Relaxed point defects in GdNi (Cmcm)

Each is one defect in a periodic cell, named by the atoms that it adds and removes. Nearby atoms may have rearranged, and its site needn't be the most stable one. Unless it was free, the lattice is the bulk crystal's, which may come from another functional.

One interstitial H atom (Gd4HNi4, net moment 29.7 μB), relaxed in r2SCAN with the lattice free:
9
Lattice="-1.7945 5.1907 0 -1.9522 -5.2484 -4.2209 -1.9521 -5.2484 4.221" pbc="T T T"
Gd -1.949 -3.872 -3.089
Ni -3.871 -4.624 -1.001
Gd -3.804 -1.53 -1.02
Ni -1.919 0.625 -0.956
Ni -3.774 -6.102 1.132
Gd -2.04 -3.798 1.132
H -4.372 -2.071 1.132
Ni -1.91 -0.728 1.132
Gd -3.804 -1.53 3.284
